Relaxed surfaces of LuIrBr (P-3m1)

Miller indices refer to the conventional cell with roughly a = 4.2 Å, c = 10.0 Å. A slab's termination, or an adsorbate's site, needn't be the most stable one. Unless it was free, the lattice is the bulk crystal's, which may come from another functional.

A (0001) slab (4 Br, 4 Ir and 4 Lu atoms), relaxed in r2SCAN+rVV10:
12
Lattice="4.2046 0 0 -2.1023 3.6413 0 0 0 32.2483" pbc="T T F"
Br 0 2.428 7.585
Lu 0 0 9.335
Ir 2.102 1.214 11.033
Ir 0 2.428 11.155
Lu 0 0 12.851
Br 2.102 1.214 14.597
Br 0 2.428 17.652
Lu 0 0 19.397
Ir 2.102 1.214 21.093
Ir 0 2.428 21.216
Lu 0 0 22.913
Br 2.102 1.214 24.663
